Relaxed structures: P-4m2 InGaP2(112) [zincblende (110)] on I41/amd ScVO4(101)

2 cells of InGaP2(112) on 3 of ScVO4(101), with [1-10] along [1-1-1]; the film is strained by +3.7% and −1.0% in the plane and −0.6% along its normal. The learned potential PET-MAD placed the film on the substrate, for up to three pairs of terminations. DFT then relaxed up to 6 Å on each side of the interface, with the rest of the substrate held and the rest of the film rigid, and the same atoms of each slab alone.

The interface (22 Ga, 22 In, 96 O, 44 P, 24 Sc and 24 V atoms), relaxed in r2SCAN+rVV10:
232
Lattice="5.6838 0 0 -0.7455 16.3206 0 0 0 53.76" pbc="T T F"
O 5.568 2.417 7.226
O 3.918 4.631 7.229
O 1.531 7.858 7.226
O -0.12 10.071 7.229
O 3.177 13.298 7.226
O 1.526 15.511 7.229
Sc 1.305 0.971 7.471
Sc 2.951 6.411 7.471
Sc 4.597 11.851 7.471
O 1.236 5.14 7.741
O 2.882 10.58 7.741
O 4.528 16.02 7.741
O 2.872 2.129 7.925
O 4.518 7.569 7.925
O 0.48 13.009 7.925
V 4.252 3.157 7.994
V 0.215 8.597 7.994
V 1.861 14.038 7.994
V 1.338 5.213 9.386
V 2.984 10.653 9.386
V 4.63 16.093 9.386
O 1.099 0.815 9.477
O 2.745 6.256 9.477
O 4.391 11.696 9.477
O 4.392 3.26 9.726
O 0.354 8.7 9.726
O 2 14.141 9.726
O 3.98 0.384 10.14
O 1.516 3.7 10.139
O -0.058 5.824 10.14
O 3.162 9.14 10.139
O 1.588 11.264 10.14
O 4.808 14.58 10.139
Sc 2.608 1.938 10.451
Sc 4.255 7.378 10.451
Sc 0.217 12.819 10.451
Sc 5.363 3.982 11.553
Sc 1.326 9.422 11.553
Sc 2.972 14.862 11.553
O 2.27 0.042 11.924
O 0.699 2.161 11.924
O 3.916 5.482 11.924
O 2.345 7.601 11.924
O -0.122 10.922 11.924
O 3.991 13.041 11.924
O 3.551 2.635 12.154
O 5.197 8.075 12.154
O 1.159 13.516 12.154
O 1.179 5.093 12.641
O 2.825 10.534 12.641
O 4.471 15.974 12.641
V 0.901 0.668 12.707
V 2.547 6.109 12.707
V 4.193 11.549 12.707
V 3.743 2.778 13.842
V -0.295 8.218 13.842
V 1.351 13.658 13.842
O 5.111 3.793 13.908
O 1.073 9.233 13.908
O 2.719 14.673 13.908
O 1.092 0.811 14.395
O 2.739 6.251 14.395
O 4.385 11.691 14.395
O 3.934 1.29 14.653
O 2.374 3.392 14.653
O -0.103 6.731 14.653
O 4.021 8.832 14.653
O 1.543 12.171 14.653
O -0.017 14.272 14.653
Sc 0.901 4.887 14.977
Sc 2.547 10.327 14.977
Sc 4.193 15.767 14.977
Sc 2.096 1.556 16.113
Sc 3.743 6.996 16.113
Sc -0.295 12.436 16.113
O 0.623 3.051 16.436
O 4.747 5.152 16.436
O 2.269 8.491 16.436
O 0.709 10.593 16.436
O 3.915 13.931 16.436
O 2.355 16.033 16.436
O 0.259 0.192 16.695
O 1.905 5.632 16.695
O 3.551 11.072 16.695
O 3.57 2.65 17.182
V 4.938 3.665 17.248
O 5.216 8.09 17.182
V 0.901 9.105 17.248
O 1.179 13.53 17.182
V 2.547 14.546 17.248
V 0.45 0.334 18.383
O 1.818 1.35 18.449
V 2.096 5.774 18.383
O 3.465 6.79 18.449
V 3.743 11.215 18.383
O 5.111 12.23 18.449
O 1.08 9.251 18.935
O 5.085 3.775 18.961
O 2.697 14.607 18.978
O 2.368 11.845 19.121
O -0.069 15.169 19.136
O 4.782 0.932 19.237
O 2.263 4.266 19.173
O 0.73 6.405 19.152
O 3.925 9.726 19.166
Sc 0.873 13.27 19.421
Sc 4.947 7.886 19.538
Sc 3.261 2.444 19.584
Sc 3.832 15.459 20.595
Sc 0.434 4.473 20.651
Sc 2.083 9.946 20.654
O 2.945 0.469 20.9
O 1.4 2.626 20.916
O 3.126 8.134 20.94
O 0.729 11.562 20.926
O -0.6 13.73 20.927
O 4.726 6.028 20.975
O 0.199 8.68 21.269
O 4.149 3.105 21.433
O 3.596 11.238 21.545
O 1.966 5.555 21.602
V 1.603 1.123 21.734
V 3.323 6.631 21.735
V 5.043 12.203 21.717
O 0.151 0.139 21.904
O 2.949 14.397 22.183
O 1.829 9.84 22.839
O 0.147 4.288 23.031
V 0.405 8.806 22.975
V 4.433 3.281 23.119
O 1.931 1.35 23.325
O 3.393 6.704 23.393
O -0.543 12.195 23.36
O 0.689 7.278 23.577
Sc 3.365 10.909 23.58
Sc 1.648 5.503 23.701
O 4.706 9.449 23.718
O 0.849 14.894 23.734
V 2.416 14.317 23.768
O 4.843 1.86 23.899
Sc 0.234 0.117 24.074
O 3.163 4.008 24.095
O 2.592 12.646 24.36
O 3.377 15.416 24.789
P 1.409 9.572 26.038
P 1.672 1.229 26.173
In 2.751 3.519 26.286
P 1.337 5.669 26.348
P 0.669 13.928 26.453
In 2.187 11.976 26.574
Ga 2.288 15.642 26.579
Ga 2.533 7.655 26.753
In -0.116 9.767 28.134
In 0.242 1.505 28.246
P 4.316 7.541 28.233
P 4.376 3.574 28.279
Ga 0.008 5.542 28.303
P 3.849 15.686 28.333
P 4.005 11.821 28.365
Ga -0.359 13.795 28.49
P 1.478 5.506 30.2
Ga 2.981 3.577 30.272
In 2.755 7.712 30.286
P 1.224 9.772 30.333
Ga 2.607 11.704 30.309
P 1.143 13.654 30.307
In 2.34 15.882 30.332
P 1.609 1.638 30.379
P 4.401 3.488 32.215
P 4.028 11.648 32.215
Ga 0.218 1.566 32.296
In 0.003 5.665 32.288
Ga -0.155 9.727 32.296
In -0.37 13.825 32.288
P 4.197 7.757 32.37
P 3.824 15.917 32.37
P 1.651 1.474 34.208
P 1.278 9.634 34.208
In 2.937 3.651 34.281
Ga 2.779 7.713 34.289
In 2.564 11.812 34.281
Ga 2.406 15.873 34.289
P 1.447 5.743 34.363
P 1.074 13.904 34.363
P 4.212 7.621 36.201
P 3.839 15.781 36.201
In 0.187 1.638 36.274
Ga 0.029 5.7 36.282
In -0.186 9.798 36.274
Ga -0.344 13.86 36.282
P 4.381 3.73 36.356
P 4.008 11.89 36.356
P 1.462 5.608 38.194
P 1.089 13.768 38.194
P 1.631 1.716 38.349
Ga 2.963 3.686 38.275
In 2.748 7.785 38.267
P 1.258 9.877 38.349
Ga 2.59 11.847 38.275
In 2.375 15.945 38.267
P 4.396 3.594 40.187
P 4.023 11.754 40.187
Ga 0.213 1.673 40.269
In -0.002 5.771 40.26
P 4.192 7.863 40.342
Ga -0.16 9.833 40.269
In -0.375 13.932 40.26
P 3.819 16.024 40.342
P 1.608 1.577 42.202
In 2.917 3.744 42.221
Ga 2.758 7.827 42.238
P 1.235 9.737 42.202
In 2.544 11.905 42.221
Ga 2.385 15.987 42.238
P 1.431 5.842 42.344
P 1.059 14.003 42.344
P 4.216 7.714 44.16
P 3.843 15.874 44.16
In 0.187 1.73 44.345
P 4.37 3.82 44.315
Ga 0.01 5.787 44.291
In -0.185 9.891 44.345
P 3.998 11.98 44.315
Ga -0.362 13.947 44.291
Ga 2.546 3.813 45.788
Ga 2.174 11.974 45.788
In 2.376 7.828 45.858
In 2.003 15.988 45.858
P 1.207 5.656 46.357
P 0.834 13.816 46.357
P 1.578 1.816 46.502
P 1.205 9.976 46.502

The strained slab of P-4m2 InGaP2(112) [zincblende (110)] alone (22 Ga, 22 In and 44 P atoms), relaxed in r2SCAN+rVV10:
88
Lattice="5.6838 0 0 -0.7455 16.3206 0 0 0 33.6" pbc="T T F"
P 1.611 1.365 6.574
P 1.238 9.525 6.574
P 1.17 5.688 6.718
P 0.797 13.848 6.718
In 2.54 3.618 7.208
In 2.167 11.778 7.208
Ga 2.363 7.603 7.312
Ga 1.991 15.764 7.312
In 0.184 1.538 8.701
In -0.189 9.698 8.701
Ga 0.015 5.596 8.795
P 4.207 7.518 8.755
Ga -0.357 13.756 8.794
P 3.834 15.678 8.755
P 4.375 3.63 8.92
P 4.003 11.79 8.92
P 1.447 5.512 10.735
P 1.074 13.672 10.735
Ga 2.935 3.576 10.845
In 2.721 7.706 10.833
Ga 2.563 11.737 10.845
In 2.348 15.867 10.833
P 1.575 1.617 10.865
P 1.202 9.777 10.865
P 4.385 3.486 12.733
P 4.012 11.647 12.733
Ga 0.201 1.565 12.815
In -0.013 5.663 12.806
Ga -0.171 9.725 12.815
In -0.386 13.824 12.806
P 4.18 7.755 12.888
P 3.808 15.916 12.888
P 1.635 1.473 14.727
P 1.262 9.633 14.727
In 2.921 3.65 14.799
Ga 2.763 7.712 14.808
In 2.548 11.81 14.799
Ga 2.39 15.872 14.808
P 1.431 5.742 14.881
P 1.058 13.902 14.881
P 4.196 7.62 16.72
P 3.823 15.78 16.72
In 0.171 1.637 16.792
Ga 0.013 5.698 16.801
In -0.202 9.797 16.792
Ga -0.36 13.859 16.801
P 4.364 3.729 16.874
P 3.992 11.889 16.874
P 1.446 5.606 18.713
P 1.073 13.767 18.713
Ga 2.946 3.685 18.794
In 2.732 7.783 18.785
Ga 2.574 11.845 18.794
In 2.359 15.944 18.785
P 1.615 1.715 18.867
P 1.242 9.876 18.867
P 4.38 3.593 20.706
P 4.007 11.753 20.706
Ga 0.197 1.671 20.787
In -0.018 5.77 20.778
Ga -0.176 9.832 20.787
In -0.391 13.93 20.778
P 4.176 7.862 20.861
P 3.803 16.022 20.861
P 1.591 1.576 22.721
In 2.901 3.743 22.74
P 1.219 9.736 22.721
In 2.528 11.903 22.74
Ga 2.741 7.825 22.756
Ga 2.368 15.986 22.756
P 1.415 5.841 22.863
P 1.042 14.002 22.863
P 4.199 7.713 24.679
P 3.827 15.873 24.679
P 4.354 3.819 24.834
Ga -0.006 5.785 24.809
P 3.981 11.979 24.834
Ga -0.379 13.945 24.809
In 0.171 1.729 24.863
In -0.202 9.889 24.863
Ga 2.53 3.812 26.306
Ga 2.157 11.972 26.306
In 2.36 7.826 26.376
In 1.987 15.987 26.376
P 1.191 5.654 26.875
P 0.818 13.815 26.875
P 1.561 1.814 27.02
P 1.189 9.975 27.02
